Computed properties of Cs2PoCl2Br4 (I4/mmm)

The starting structure is a guess, made by putting other elements into another crystal's structure, with its cell estimated from like compounds, by learned potentials and a fit to DFT's volumes.

HSE06: hybrid DFT (our DFT code), gave the structure
r2SCAN: meta-GGA DFT (our DFT code), relaxed for itself
r2SCAN+SOC: meta-GGA DFT (our DFT code), at the HSE06 geometry

Computing times, on virtual CPUs of a shared AMD EPYC server
Method | k-points | One run
HSE06 (our DFT code) | 4×4×4 | 51 s on 6 CPUs
HSE06 (VASP) | 2×2×2 | not given
r2SCAN (our DFT code) | 4×4×4 | 64 s on 1 CPU
SCAN+rVV10 (VASP) | 4×4×4 | not given
r2SCAN+SOC (our DFT code) | 4×4×4 | 62 s on 2 CPUs
HISS+SOC (our DFT code) | 2×2×2 | 3.2 min on 4 CPUs
One run is the wall time to compute the 9-atom cell from scratch, at fixed geometry with those k-points, plus any analysis of its bands, orbitals and charges, which differs between methods. Semilocal runs correct the energies, forces and stresses of HSE06 (VASP) and HISS+SOC (our DFT code) for a coarse k-mesh, and a single run's time leaves them out.

The formation energy's elemental references include the Br2 molecule. Spin-orbit coupling splits the 6p bands of Po by 2 eV or more, so the gaps, masses and densities of states of a method without it are rough.

data_Cs2PoCl2Br4
_symmetry_space_group_name_H-M 'I4/mmm'
_symmetry_Int_Tables_number 139
_cell_length_a 7.896
_cell_length_b 7.896
_cell_length_c 11.186
_cell_angle_alpha 90
_cell_angle_beta 90
_cell_angle_gamma 90
loop_
_atom_site_label
_atom_site_fract_x
_atom_site_fract_y
_atom_site_fract_z
Cl1 0 0 0.2329
Br1 0.2473 0.2473 0
Cs1 0 0.5 0.25
Po1 0 0 0

Property | HSE06 | r2SCAN | r2SCAN+SOC
Band gap (eV) | 3.57 | 3.00 | 2.24
Formation energy (eV/atom) | −1.353 | −1.507 | n/a
Volume per atom (Å³) | 38.75 | 37.04 | n/a
Harmonic-mean electron mass (m_e) | n/a | 0.534 | 1.609
Harmonic-mean hole mass (m_e) | n/a | 1.63 | 1.95

In HSE06 the gap is indirect; the conduction edge is mainly Po p and Br p. The machine-learned potential PET-MAD-S 1.6+D3(BJ) has no result, as it shrinks the cell's volume by over 3%, and such a cell with this element isn't given.

At 0 K, PBEsol in our DFT code finds no imaginary vibration at the zone centre.